Relaxed surfaces of AgGaSe2 (I-42d)

Miller indices refer to the conventional cell with roughly a = 6.0 Å, c = 10.9 Å. A slab's termination, or an adsorbate's site, needn't be the most stable one. Unless it was free, the lattice is the bulk crystal's, which may come from another functional.

A (110) slab (4 Ag, 4 Ga and 8 Se atoms), relaxed in r2SCAN+rVV10 with the first 8 atoms held:
16
Lattice="6.9095 0 0 -1.7199 6.692 0 0 0 21.0163" pbc="T T F"
Se -0.722 5.751 9.317
Ag 3.455 0 9.45
Ga -0.86 3.346 9.45
Se 3.755 2.614 9.582
Se 0.3 2.614 11.434
Ag 0 0 11.567
Ga 2.595 3.346 11.567
Se 2.732 5.751 11.699
Se 2.677 6.171 6.953
Se 0.019 2.441 7.419
Ga 6.346 0.173 7.906
Ag 2.233 3.863 7.893
Ga 2.891 0.173 13.11
Ag 5.688 3.863 13.123
Se 3.473 2.441 13.597
Se -0.777 6.171 14.063

A (110) slab with C added as an adsorbate (4 Ag, 1 C, 4 Ga and 8 Se atoms), relaxed in r2SCAN+rVV10 with the first 8 atoms held:
17
Lattice="6.9095 0 0 -1.7199 6.692 0 0 0 21.0163" pbc="T T F"
Se 2.677 6.171 5.703
Se 0.019 2.441 6.169
Ag 2.233 3.863 6.643
Ga 6.346 0.173 6.656
Se -0.722 5.751 8.067
Ag 3.455 0 8.2
Ga -0.86 3.346 8.2
Se 3.755 2.614 8.332
Se 0.307 2.674 10.232
Ga 2.672 3.384 10.362
Se 2.958 5.796 10.389
Ag 0.481 0.004 10.509
Ag 5.799 3.947 11.998
Ga 3.221 0.011 12.059
Se 3.558 2.412 12.369
C -0.321 6.078 12.351
Se -1.326 5.758 13.824

A (110) slab with C added as an adsorbate (4 Ag, 1 C, 4 Ga and 8 Se atoms), relaxed in r2SCAN+rVV10 with the first 8 atoms held:
17
Lattice="6.9095 0 0 -1.7199 6.692 0 0 0 21.0163" pbc="T T F"
Se 2.677 6.171 5.703
Se 0.019 2.441 6.169
Ag 2.233 3.863 6.643
Ga 6.346 0.173 6.656
Se -0.722 5.751 8.067
Ag 3.455 0 8.2
Ga -0.86 3.346 8.2
Se 3.755 2.614 8.332
Se 0.263 2.715 10.272
Ag 0.011 0.074 10.352
Ga 2.675 3.184 10.422
Se 2.702 5.663 10.385
Ag 5.525 4.272 11.772
C 3.971 2.86 11.89
Ga 1.401 6.486 12.162
Se -0.741 6.44 12.869
Se 4.453 1.59 13.055

A (110) slab with C added as an adsorbate (4 Ag, 1 C, 4 Ga and 8 Se atoms), relaxed in r2SCAN+rVV10 with the first 8 atoms held:
17
Lattice="6.9095 0 0 -1.7199 6.692 0 0 0 21.0163" pbc="T T F"
Se 2.677 6.171 5.703
Se 0.019 2.441 6.169
Ag 2.233 3.863 6.643
Ga 6.346 0.173 6.656
Se -0.722 5.751 8.067
Ag 3.455 0 8.2
Ga -0.86 3.346 8.2
Se 3.755 2.614 8.332
Se 0.303 2.672 10.224
Ga 2.622 3.486 10.3
Se 3.078 5.873 10.344
Ag 0.769 0.042 10.578
Ga 3.168 0.205 11.759
Ag 5.538 3.96 11.931
C -0.205 5.672 12.346
Se 3.404 2.518 12.361
Se 0.982 5.585 13.746

A (110) slab (4 Ag, 4 Ga and 8 Se atoms), relaxed in r2SCAN+rVV10 with the first 8 atoms held:
16
Lattice="6.9095 0 0 -1.7199 6.692 0 0 0 21.0163" pbc="T T F"
Se 2.677 6.171 5.703
Se 0.019 2.441 6.169
Ag 2.233 3.863 6.643
Ga 6.346 0.173 6.656
Se -0.722 5.751 8.067
Ag 3.455 0 8.2
Ga -0.86 3.346 8.2
Se 3.755 2.614 8.332
Se 0.332 2.554 10.147
Ga 2.608 3.384 10.327
Se 2.863 5.808 10.432
Ag -1.368 6.534 10.574
Ga 3.017 0.178 11.877
Ag 5.786 3.796 11.899
Se 3.498 2.475 12.356
Se -0.524 6.033 12.991
